Relaxed structures from a DFT study of these cases:
- Al on Zn's site with added H near the interface of amorphous Al2O3 on amorphous InGaZn4O7
- Al on Zn's site near the interface of amorphous Al2O3 on amorphous InGaZn4O7

They can include metastable forms and reference structures, such as a clean host or a free molecule. Learned potentials proposed many of the starting structures, and made any amorphous part.

A periodic cell (Al52Ga11HIn11O155Zn44, charge -1), relaxed in r2SCAN:
274
Lattice="11 0 0 0 11 0 0 0 25.5228" pbc="T T T"
Al 3.576 1.321 0.031
Zn 3.514 4.377 0.072
Zn 0.516 1.312 0.224
O 5.47 3.893 0.169
O 8.528 7.718 0.175
Al 10.619 4.564 0.325
Zn 5.01 8.601 0.341
Zn 2.195 6.949 0.367
Ga 6.589 0.438 0.497
Zn 10.465 7.895 0.519
O 6.955 9.675 0.567
In 7.43 5.749 0.656
O 3.131 8.821 0.771
Zn 8.593 2.172 1.414
O 2.888 5.576 1.442
O 5.856 7.178 1.375
O 3.922 1.797 1.693
O 10.399 1.481 1.85
O 7.707 3.817 1.979
O 6.828 1.272 2.109
O 10.784 4.422 2.111
In 7.679 8.382 2.116
O 0.785 7.596 2.163
In 5.65 3.102 2.29
Zn 4.377 6.463 2.393
O 8.301 6.432 2.514
Zn 1.254 5.691 2.6
Zn 2.337 8.867 2.62
O 9.5 9.301 2.943
Zn 10.714 10.829 2.865
O 1.652 10.632 3.007
Ga 3.03 0.888 3.071
Zn 0.313 2.718 3.175
O 4.736 4.762 3.275
In 8.934 4.664 3.481
O 3.704 7.852 3.638
O 6.911 9.534 3.649
Zn 10.535 7.772 3.741
Zn 6.318 0.526 3.833
O 2.14 2.394 3.766
O 4.394 10.877 3.778
O 5.41 2.384 4.4
O 1.885 5.454 4.449
Zn 5.184 8.93 4.414
Ga 8.608 9.939 4.613
O 10.205 3.284 4.715
In 3.313 3.822 4.712
Zn 5.659 5.65 4.731
O 9.897 6.144 4.734
O 10.266 0.073 4.848
O 7.449 4.818 5.009
Zn 2.509 7.29 5.128
O 0.83 8.345 5.109
O 7.668 0.382 5.371
O 6.311 7.286 5.416
Zn 1.009 10.304 5.416
Ga 8.115 6.704 5.545
Zn 4.395 0.613 5.622
O 8.908 8.424 5.627
In 0.288 4.875 5.754
Zn 9.464 1.58 5.909
O 2.541 0.363 6.075
In 6.436 3.199 6.15
O 4.625 4.603 6.087
O 5.055 9.728 6.221
O 1.806 3.624 6.641
O 3.306 7.701 6.832
Zn 6.648 10.77 6.949
O 5.468 1.448 7.045
Zn 1.573 1.669 7.009
H 8.484 4.987 7.022
In 10.637 8.161 6.999
O 8.27 2.566 7.116
Zn 5.371 8.026 7.115
O 8.561 5.938 7.221
Zn 3.046 9.669 7.332
O 0.545 6.197 7.442
O 0.998 9.705 7.473
O 10.761 1.522 7.597
Zn 4.717 5.133 7.963
O 6.278 4.046 8.196
Zn 2.341 6.848 8.236
Ga 2.014 3.87 8.499
O 5.635 6.776 8.519
O 6.914 9.736 8.511
Zn 4.307 1.238 8.582
Zn 9.779 2.878 8.588
Zn 0.144 10.926 8.711
Zn 7.083 2.387 8.782
O 2.637 2.171 8.883
Zn 7.318 5.65 8.89
In 8.643 8.633 8.932
O 3.966 10.355 8.915
Zn 10.357 5.687 9.02
O 3.144 5.166 9.113
O 8.85 4.501 9.393
O 0.471 3.986 9.469
O 9.645 10.283 9.844
O 5.759 1.461 9.925
O 2.465 7.777 9.872
O 8.629 2.085 10.107
Zn 5.841 10.297 10.095
O 1.278 0.056 10.31
O 10.607 7.06 10.341
O 7.69 7.211 10.256
Zn 5.687 7.414 10.351
In 2.948 9.686 10.653
Ga 8.636 0.444 10.93
In 2.231 1.791 10.998
Ga 8.483 3.715 11.134
Ga 1.224 7.309 11.115
Zn 3.571 5.181 11.168
O 4.86 8.912 11.246
Ga 5.482 2.507 11.391
O 6.659 3.949 11.355
Zn 0.478 4.464 11.427
Zn 10.901 10.092 11.466
O 7.189 10.548 11.491
O 3.79 3.261 11.556
Zn 9.052 7.017 11.653
O 3.583 0.389 11.803
O 9.659 4.972 11.867
O 5.041 6.219 11.879
O 1.82 5.797 12.088
O 1.282 8.876 12.073
O 0.797 2.718 12.214
O 9.854 0.477 12.308
O 9.433 8.661 12.672
Zn 6.512 5.347 12.765
O 8.487 2.682 12.901
Zn 4.773 7.886 12.948
Zn 7.791 9.605 13.045
O 5.678 1.681 13.147
Ga 10.232 2.069 13.196
Al 4.184 0.564 13.417
O 8.021 6.271 13.608
Zn 0.05 8.607 13.686
Zn 9.696 5.356 13.794
O 3.068 7.553 13.891
Zn 4.339 3.297 14.007
Al 2.065 6.091 14.031
Ga 7.143 2.469 14.123
O 6.352 8.338 14.115
Zn 1.635 2.7 14.164
O 0.277 6.694 14.247
O 3.246 1.676 14.307
O 6.204 4.115 14.333
O 2.755 4.443 14.261
O 4.253 10.01 14.326
O 10.522 3.781 14.402
O 0.234 1.329 14.507
O 7.225 10.643 14.631
O 1.263 9.658 14.839
Al 2.886 8.953 14.935
Al 7.581 7.331 14.97
Al 5.801 9.767 15.257
Al 0.387 0.02 15.575
O 7.809 1.908 15.773
O 9.039 7.845 15.853
Al 8.143 0.2 15.985
O 4.367 5.707 16.024
O 1.872 6.036 16.022
O 9.73 10.443 15.965
O 4.602 3.259 16.148
Al 10.765 3.785 16.116
Al 5.908 4.791 16.051
Al 0.23 6.719 16.07
Al 3 4.425 16.157
O 6.849 6.382 16.244
O 1.502 3.272 16.274
O 5.32 0.169 16.557
O 10.123 5.44 16.603
O 3.194 8.449 16.59
O 6.34 8.902 16.712
O 7.397 4.164 16.977
Al 9.738 8.979 16.967
O 0.913 0.523 17.099
Al 4.83 1.791 17.092
O 0.342 8.213 17.064
O 9.857 2.87 17.246
Al 3.483 6.498 17.395
Al 1.609 2.005 17.538
Al 7.956 2.55 17.53
Al 8.529 5.406 17.518
O 7.73 0.012 17.725
Al 6.401 7.469 17.804
Al 1.932 8.676 17.823
O 3.28 1.544 17.939
O 3.076 4.722 17.946
Al 6.065 10.255 17.981
O 6.157 2.338 18.2
O 4.995 6.578 18.442
O 7.757 6.609 18.584
O 2.395 7.205 18.62
O 9.468 9.426 18.67
O 1.082 2.937 18.938
O 2.217 10.037 18.861
O 8.773 1.903 19.093
Al 10.183 3.08 19.099
O 9.146 4.577 19.076
O 5.969 8.831 19.089
Al 8.922 0.139 19.237
O 5.073 0.144 19.331
Al 3.313 0.36 19.264
Al 2.488 4.183 19.494
Al 5.712 3.083 19.716
O 6.419 4.68 20.043
O 3.911 3.08 20.107
O 1.098 5.294 20.059
Al 8.157 5.612 20.142
Al 5.156 5.919 20.071
Al 9.978 8.489 20.063
O 0.704 8.41 20.157
O 10.65 0.252 20.267
Al 1.986 6.958 20.327
Al 1.157 10.143 20.428
O 9.334 6.967 20.468
O 7.734 10.801 20.55
O 3.535 5.557 20.632
Al 5.004 8.629 20.561
O 2.418 0.421 20.805
Al 6.085 0.333 20.876
O 10.493 3.034 20.941
O 3.276 8.315 20.977
O 5.883 2.061 21.15
O 5.816 7.144 21.185
Al 0.527 4.372 21.424
O 9.479 9.169 21.637
O 5.253 9.972 21.649
Al 10.707 1.432 21.669
Al 4.231 2.606 21.844
O 2.136 3.76 22.043
O 8.324 5.53 22.009
O 1.79 6.62 22.137
Al 8.994 7.278 22.185
Al 8.376 10.469 22.223
O 0.906 10.061 22.377
O 9.197 1.118 22.522
Al 3.236 5.315 22.509
Al 2.307 0.31 22.599
Al 2.934 8.048 22.747
O 3.925 1.133 22.78
O 4.664 4.061 22.808
O 1.028 1.613 22.93
O 6.795 0.304 22.966
O 10.736 4.808 22.966
O 7.597 7.909 23.007
Al 5.932 7.2 23.073
O 4.167 6.804 23.157
Al 8.896 4.572 23.338
O 10.396 7.477 23.269
O 7.499 3.356 23.394
Al 10.575 9.287 23.392
Al 5.026 10.533 23.377
Al 7.852 1.639 23.541
O 3.217 9.82 23.479
Al 0.771 6.345 23.667
Al 1.602 3.25 23.778
O 8.921 9.927 23.891
Al 5.982 4.191 23.994
O 2.229 5.075 24.095
O 5.707 8.847 24.07
O 6.487 5.851 24.181
O 1.891 7.845 24.219
Al 7.675 8.848 24.562
O 2.983 2.727 24.767
Al 2.062 9.548 25.002
O 5 0.377 25.067
O 0.344 3.137 25.103
O 9.015 4.733 25.108
O 0.246 9.506 25.104
O 7.961 1.412 25.258
O 2.125 0.307 25.448
O 0.294 6.14 25.444

A periodic cell (Al52Ga11HIn11O155Zn44, charge -1), relaxed in r2SCAN:
274
Lattice="11 0 0 0 11 0 0 0 25.5228" pbc="T T T"
Zn 3.514 4.413 0.012
Zn 0.527 1.319 0.076
O 5.442 3.849 0.071
O 8.572 7.794 0.195
Al 10.684 4.6 0.276
Zn 2.228 6.98 0.409
Zn 5.094 8.611 0.427
Zn 10.525 7.912 0.491
Ga 6.6 0.505 0.552
O 6.999 9.741 0.638
In 7.591 5.859 0.655
O 3.207 8.844 0.776
Zn 8.619 2.325 1.395
O 3.008 5.597 1.446
O 6.015 7.203 1.488
O 3.966 1.847 1.633
O 10.404 1.507 1.686
O 7.709 3.998 1.941
O 10.88 4.472 2.03
In 5.648 3.214 2.121
O 0.888 7.588 2.106
O 6.822 1.407 2.159
In 7.765 8.473 2.199
Zn 4.508 6.401 2.454
O 8.685 6.581 2.549
Zn 1.348 5.661 2.609
Zn 2.451 8.841 2.645
Zn 10.746 10.879 2.678
Ga 3.096 0.906 2.987
Zn 0.386 2.758 2.965
O 9.58 9.353 3.001
O 1.696 10.621 2.962
O 4.871 4.707 3.376
In 8.881 4.77 3.587
Zn 10.52 7.671 3.569
O 4.408 10.771 3.629
O 2.135 2.346 3.706
O 3.832 7.811 3.664
Zn 6.291 0.561 3.836
O 7.061 9.667 3.783
O 10.24 3.331 4.431
Zn 5.283 8.925 4.415
O 1.852 5.436 4.499
O 10.409 0.245 4.701
O 4.999 2.159 4.67
In 3.285 3.773 4.74
Ga 8.778 10.191 4.656
Zn 5.84 5.621 4.879
O 0.968 8.38 4.89
Zn 1.152 10.354 4.995
O 7.464 4.497 5.143
O 9.789 6.383 5.083
Zn 2.623 7.217 5.126
O 7.833 0.714 5.44
O 6.454 7.306 5.547
Zn 4.294 0.479 5.566
Zn 9.672 1.815 5.738
In 0.215 4.756 5.816
Ga 8.232 7.179 5.96
O 9.01 8.904 5.983
In 6.243 3.083 6.11
O 4.609 4.632 6.114
O 5.216 9.838 6.148
O 2.478 0.188 6.173
O 1.809 3.511 6.629
H 8.749 4.189 6.599
In 10.863 8.001 6.669
O 3.366 7.74 6.849
O 9.57 3.741 6.88
Zn 6.813 10.771 6.913
Zn 1.506 1.581 7.038
Zn 5.401 8.206 7.272
O 5.812 1.435 7.38
Zn 2.833 9.586 7.426
O 0.646 6.17 7.454
O 10.648 1.42 7.578
O 0.892 9.392 7.718
O 8.776 6.939 7.767
Zn 4.809 5.11 7.972
O 6.483 4.037 8.058
Zn 2.424 6.798 8.246
O 6.772 9.552 8.435
Ga 2.053 3.825 8.473
O 5.669 6.75 8.545
Zn 4.275 1.125 8.565
Zn 0.059 10.832 8.643
Zn 9.9 2.916 8.679
Zn 7.401 5.681 8.833
O 2.619 2.092 8.863
Zn 6.825 2.381 8.939
Zn 10.313 5.733 8.931
O 3.908 10.257 8.921
O 3.216 5.085 9.109
In 8.401 8.521 9.207
O 0.502 3.982 9.459
O 8.842 4.532 9.453
O 9.541 10.168 9.727
O 2.475 7.666 9.927
O 8.506 2.063 9.976
O 5.589 1.372 10.08
Zn 5.733 10.222 10.088
O 10.465 7.143 10.274
O 1.196 10.998 10.26
Zn 5.546 7.294 10.402
O 7.549 7.104 10.479
In 2.867 9.623 10.69
Ga 8.572 0.416 10.805
In 2.152 1.732 10.973
Ga 8.417 3.72 11.124
Ga 1.109 7.276 11.062
Zn 3.473 5.15 11.192
O 6.58 3.907 11.344
O 4.793 8.864 11.268
Zn 0.43 4.428 11.405
Zn 10.815 10.031 11.417
O 7.207 10.389 11.358
Ga 5.365 2.493 11.482
O 3.677 3.23 11.601
Zn 9.016 6.952 11.756
O 3.435 0.326 11.876
O 9.63 4.947 11.902
O 4.945 6.158 11.952
O 1.205 8.833 12.041
O 1.718 5.791 12.082
O 9.803 0.492 12.153
O 0.741 2.69 12.195
O 9.415 8.668 12.67
Zn 6.476 5.332 12.767
O 8.43 2.642 12.858
Zn 4.739 7.859 12.982
Zn 7.748 9.588 13.019
Ga 10.181 2.029 13.142
O 5.61 1.639 13.197
Al 4.088 0.545 13.463
O 7.999 6.247 13.631
Zn 0.034 8.6 13.688
Zn 9.671 5.314 13.831
O 3.017 7.545 13.888
Al 2.01 6.086 14.017
Ga 7.108 2.448 14.121
Zn 1.574 2.688 14.148
Zn 4.29 3.284 14.058
O 6.341 8.338 14.113
O 0.227 6.685 14.249
O 6.182 4.097 14.332
O 2.708 4.44 14.253
O 0.189 1.258 14.425
O 3.186 1.668 14.375
O 10.483 3.724 14.41
O 4.229 9.992 14.355
O 7.219 10.648 14.607
O 1.248 9.639 14.845
Al 2.865 8.93 14.95
Al 7.568 7.331 14.979
Al 5.795 9.775 15.254
Al 0.371 0.011 15.56
O 7.804 1.908 15.761
O 9.036 7.833 15.862
Al 8.137 0.199 15.971
O 4.345 5.713 16.009
O 1.834 6.036 16.011
O 9.717 10.43 15.959
Al 10.744 3.775 16.121
Al 5.889 4.792 16.052
Al 0.196 6.723 16.072
O 4.589 3.271 16.156
Al 2.956 4.45 16.151
O 6.822 6.386 16.245
O 1.478 3.273 16.27
O 5.325 0.176 16.556
O 10.102 5.429 16.593
O 3.191 8.437 16.599
O 6.368 8.919 16.704
O 7.388 4.165 16.979
Al 9.728 8.978 16.975
O 0.896 0.546 17.072
Al 4.822 1.799 17.09
O 0.331 8.211 17.076
O 9.839 2.865 17.255
Al 3.494 6.512 17.397
Al 1.607 2.011 17.538
Al 7.946 2.541 17.528
Al 8.526 5.399 17.527
O 7.737 0.043 17.72
Al 6.411 7.48 17.798
Al 1.923 8.679 17.831
O 3.278 1.547 17.939
O 3.066 4.738 17.937
Al 6.08 10.27 17.981
O 6.152 2.34 18.194
O 5.009 6.583 18.435
O 7.771 6.625 18.575
O 2.409 7.217 18.62
O 9.471 9.45 18.672
O 2.214 10.059 18.843
O 1.081 2.95 18.937
O 8.761 1.924 19.111
Al 10.177 3.092 19.103
O 9.159 4.6 19.084
O 5.989 8.841 19.079
Al 8.931 0.161 19.241
O 5.086 0.144 19.34
Al 3.329 0.363 19.259
Al 2.502 4.2 19.494
Al 5.732 3.1 19.709
O 6.441 4.697 20.036
O 1.117 5.325 20.046
O 3.934 3.102 20.096
Al 8.172 5.646 20.145
Al 5.183 5.939 20.071
O 0.722 8.434 20.145
Al 9.995 8.523 20.066
O 10.668 0.276 20.264
Al 2.012 6.984 20.323
Al 1.176 10.165 20.429
O 9.342 7.006 20.467
O 3.558 5.585 20.619
Al 5.04 8.646 20.564
O 7.752 10.816 20.556
O 2.449 0.431 20.801
Al 6.104 0.348 20.886
O 10.498 3.058 20.942
O 3.31 8.345 20.962
O 5.904 2.078 21.142
O 5.859 7.161 21.182
Al 0.541 4.399 21.397
O 9.509 9.207 21.644
Al 10.722 1.456 21.664
O 5.303 9.973 21.669
Al 4.258 2.63 21.836
O 2.156 3.783 22.003
O 8.334 5.572 22.011
O 1.828 6.665 22.124
Al 9.018 7.316 22.191
Al 8.399 10.498 22.233
O 0.947 10.073 22.369
O 9.22 1.147 22.532
Al 3.274 5.349 22.487
Al 2.344 0.322 22.596
Al 2.974 8.079 22.741
O 3.957 1.156 22.775
O 4.701 4.101 22.772
O 1.054 1.624 22.909
O 10.765 4.862 22.925
O 6.826 0.33 22.973
O 7.63 7.959 23.02
O 4.21 6.838 23.14
Al 5.974 7.233 23.089
Al 8.943 4.595 23.308
O 10.431 7.516 23.263
O 7.54 3.391 23.37
Al 10.61 9.321 23.392
Al 5.071 10.544 23.396
O 3.269 9.835 23.469
Al 7.872 1.672 23.555
Al 0.818 6.389 23.647
Al 1.625 3.28 23.727
O 8.957 9.97 23.905
Al 6.025 4.236 23.962
O 2.261 5.101 24.054
O 5.76 8.87 24.13
O 6.519 5.894 24.21
O 1.948 7.866 24.226
Al 7.7 8.909 24.585
O 2.987 2.753 24.718
O 0.353 3.17 25.014
Al 2.126 9.561 25.005
O 5.045 0.406 25.065
O 9.073 4.778 25.071
O 0.298 9.539 25.096
O 7.943 1.487 25.281
O 2.174 0.33 25.4
O 0.346 6.177 25.401
Al 3.613 1.362 25.494

A periodic cell (Al52Ga11HIn11O155Zn44, charge +1), relaxed in HSE06:
274
Lattice="11 0 0 0 11 0 0 0 25.5228" pbc="T T T"
Al 3.628 1.344 0.015
Zn 3.577 4.388 0.037
Zn 0.562 1.332 0.157
O 5.532 3.906 0.173
O 8.559 7.745 0.169
Al 10.7 4.58 0.334
Zn 2.245 6.962 0.377
Zn 10.518 7.892 0.378
Zn 5.098 8.618 0.368
Ga 6.656 0.492 0.478
In 7.567 5.808 0.648
O 7.009 9.722 0.573
O 3.214 8.835 0.769
Zn 8.618 2.308 1.39
O 3.019 5.599 1.441
O 6.027 7.183 1.427
O 3.971 1.885 1.669
O 10.438 1.562 1.799
O 6.875 1.369 2.077
O 7.761 3.989 2.059
O 10.882 4.477 2.118
O 0.902 7.582 2.079
In 7.755 8.437 2.103
In 5.712 3.198 2.276
Zn 4.489 6.497 2.4
Zn 1.39 5.677 2.592
O 8.695 6.586 2.565
Zn 2.384 8.893 2.601
Zn 10.701 10.895 2.732
O 9.55 9.345 2.947
Ga 3.088 0.989 3.02
O 1.701 10.714 2.986
Zn 0.353 2.785 3.146
O 4.88 4.872 3.39
Zn 10.501 7.668 3.472
In 8.954 4.81 3.621
O 3.826 7.912 3.616
O 6.993 9.554 3.651
O 4.417 0.001 3.802
Zn 6.348 0.613 3.803
O 2.206 2.45 3.817
O 5.564 2.489 4.359
Zn 5.276 8.988 4.405
O 1.922 5.465 4.493
Ga 8.688 10.004 4.592
O 10.326 0.158 4.74
O 10.2 3.369 4.65
In 3.404 3.895 4.72
O 1.006 8.46 4.769
Zn 5.826 5.688 4.892
O 9.948 6.389 5.042
Zn 1.144 10.426 4.997
Zn 2.63 7.301 5.064
O 7.723 0.452 5.292
O 7.649 4.936 5.339
O 6.438 7.344 5.584
Zn 4.318 0.535 5.679
In 0.301 4.82 5.83
Zn 9.442 1.545 5.881
Ga 8.219 6.918 5.914
O 8.982 8.714 5.899
O 2.458 0.237 6.17
In 6.48 3.168 6.154
O 4.727 4.561 6.159
O 5.178 9.816 6.164
In 10.894 8.067 6.492
O 1.841 3.606 6.679
O 3.342 7.782 6.793
H 8.917 4.436 6.896
Zn 6.698 10.915 6.899
Zn 1.557 1.683 6.975
O 5.337 1.528 7.053
O 8.095 2.254 7.209
Zn 5.365 8.187 7.175
O 0.755 6.338 7.341
O 9.759 4.432 7.374
Zn 2.85 9.63 7.403
O 10.747 1.385 7.522
O 0.882 9.394 7.64
O 8.679 6.918 7.801
Zn 4.772 5.088 8.026
Zn 2.472 6.871 8.235
O 6.521 4.215 8.284
O 6.784 9.746 8.445
Zn 9.834 2.783 8.477
Ga 1.965 3.86 8.539
O 5.503 6.848 8.546
Zn 4.197 1.204 8.59
Zn 0.131 10.821 8.631
Zn 10.395 5.846 8.722
Zn 6.962 2.406 8.83
Zn 7.264 5.884 8.815
O 2.515 2.137 8.921
O 3.865 10.32 8.941
O 3.159 5.107 9.114
In 8.343 8.614 9.086
O 0.35 4.067 9.412
O 9.53 10.201 9.661
O 5.667 1.47 9.939
O 2.467 7.689 9.935
O 8.639 2.249 10.067
Zn 5.716 10.294 10.085
O 10.465 7.007 10.269
O 1.195 10.972 10.276
O 7.537 7.149 10.358
Zn 5.463 7.34 10.406
In 2.861 9.623 10.695
Ga 8.619 0.466 10.753
In 2.117 1.705 11.008
Ga 1.107 7.246 11.052
Zn 3.452 5.12 11.239
O 4.8 8.917 11.284
O 7.208 10.538 11.344
Ga 5.321 2.439 11.449
O 6.545 3.857 11.424
Zn 0.348 4.41 11.357
Zn 10.787 10 11.395
O 3.655 3.193 11.518
Ga 8.308 3.474 11.459
O 9.463 4.851 11.697
Zn 8.954 6.998 11.698
O 3.471 0.338 11.843
O 4.935 6.174 11.94
O 1.174 8.805 12.015
O 9.846 0.527 12.087
O 1.672 5.745 12.053
O 0.718 2.696 12.183
O 9.388 8.713 12.593
Zn 6.408 5.317 12.825
O 8.409 2.5 13.036
Zn 4.723 7.882 13.003
Zn 7.728 9.663 12.997
O 5.58 1.612 13.18
Ga 10.218 1.98 13.183
Al 4.075 0.511 13.461
O 8.003 6.259 13.558
Zn 9.66 5.299 13.741
Zn 0.004 8.592 13.664
O 2.984 7.525 13.868
Al 1.971 6.063 14.013
Zn 4.288 3.242 14.15
O 6.372 8.363 14.085
Ga 7.02 2.355 14.233
Zn 1.581 2.689 14.163
O 2.718 4.427 14.225
O 0.166 6.671 14.166
O 3.172 1.64 14.348
O 0.222 1.223 14.441
O 10.471 3.722 14.366
O 6.177 4.061 14.361
O 4.215 9.959 14.362
O 7.205 10.688 14.614
O 1.224 9.605 14.847
Al 7.58 7.325 14.956
Al 2.839 8.887 14.967
Al 5.797 9.774 15.263
Al 0.365 10.979 15.588
O 7.77 1.878 15.843
O 9.084 7.808 15.811
O 1.732 5.992 15.92
Al 8.112 0.17 16.028
O 4.307 5.697 16.008
Al 0.109 6.734 16.007
O 9.699 10.412 15.97
Al 10.733 3.782 16.095
Al 2.898 4.482 16.142
Al 5.87 4.786 16.082
O 4.604 3.248 16.188
O 1.464 3.26 16.245
O 6.784 6.39 16.189
O 5.333 0.161 16.567
O 10.067 5.416 16.551
O 3.168 8.375 16.605
O 6.402 8.907 16.692
O 7.372 4.172 17
Al 9.724 8.954 16.981
O 0.892 0.543 17.08
Al 4.841 1.782 17.142
O 0.321 8.177 17.07
O 9.831 2.897 17.248
Al 3.536 6.498 17.438
Al 1.613 2.004 17.527
Al 7.949 2.555 17.565
Al 8.56 5.344 17.557
Al 6.428 7.451 17.783
O 7.73 10.989 17.762
O 3.278 1.529 17.944
O 3.027 4.746 17.917
Al 1.904 8.626 17.853
Al 6.077 10.239 17.993
O 6.168 2.337 18.235
O 5.051 6.518 18.428
O 7.797 6.601 18.543
O 2.434 7.185 18.644
O 9.481 9.422 18.673
O 2.214 10.025 18.835
O 1.091 2.948 18.916
O 8.797 1.894 19.095
Al 10.204 3.07 19.107
O 9.171 4.572 19.107
O 5.948 8.8 19.059
Al 3.322 0.33 19.249
O 5.083 0.127 19.328
Al 8.941 0.132 19.253
Al 2.503 4.188 19.48
Al 5.738 3.104 19.742
O 3.941 3.12 20.097
O 6.464 4.694 20.067
O 1.141 5.286 20.084
Al 5.2 5.93 20.09
O 0.732 8.402 20.137
Al 10.006 8.503 20.069
Al 8.184 5.626 20.158
O 10.671 0.241 20.261
Al 2.036 6.95 20.348
Al 1.18 10.137 20.421
O 9.319 7.003 20.466
O 3.577 5.582 20.638
Al 5.036 8.642 20.572
O 7.75 10.797 20.562
O 2.441 0.417 20.784
Al 6.102 0.347 20.871
O 10.543 3.016 20.941
O 3.312 8.331 20.982
O 5.888 2.067 21.157
O 5.862 7.162 21.186
Al 0.581 4.344 21.429
Al 10.748 1.415 21.668
O 9.53 9.185 21.651
O 5.297 9.982 21.659
Al 4.23 2.636 21.848
O 2.206 3.746 22.044
O 8.389 5.543 22.027
O 1.843 6.634 22.144
Al 9.034 7.291 22.194
Al 8.406 10.477 22.229
O 0.952 10.069 22.354
O 9.236 1.119 22.517
Al 3.294 5.333 22.51
Al 2.348 0.313 22.577
O 3.952 1.144 22.769
O 4.718 4.08 22.816
Al 2.985 8.062 22.752
O 1.067 1.611 22.935
O 6.838 0.319 22.986
O 10.798 4.802 22.964
O 7.638 7.933 23.004
Al 5.983 7.215 23.079
O 4.222 6.822 23.158
Al 8.965 4.577 23.343
O 10.444 7.487 23.275
O 7.561 3.379 23.397
Al 10.62 9.306 23.361
Al 5.068 10.558 23.381
Al 7.9 1.658 23.533
O 3.261 9.838 23.48
Al 0.832 6.349 23.653
Al 1.653 3.266 23.769
O 8.967 9.939 23.894
Al 6.047 4.215 23.997
O 2.287 5.087 24.085
O 5.762 8.861 24.087
O 6.547 5.876 24.203
O 1.949 7.858 24.224
Al 7.701 8.882 24.549
O 3.026 2.737 24.751
Al 2.129 9.563 24.998
O 5.055 0.406 25.071
O 0.405 3.164 25.094
O 9.084 4.73 25.127
O 0.305 9.535 25.073
O 8.026 1.467 25.253
O 0.353 6.144 25.416
O 2.186 0.315 25.49
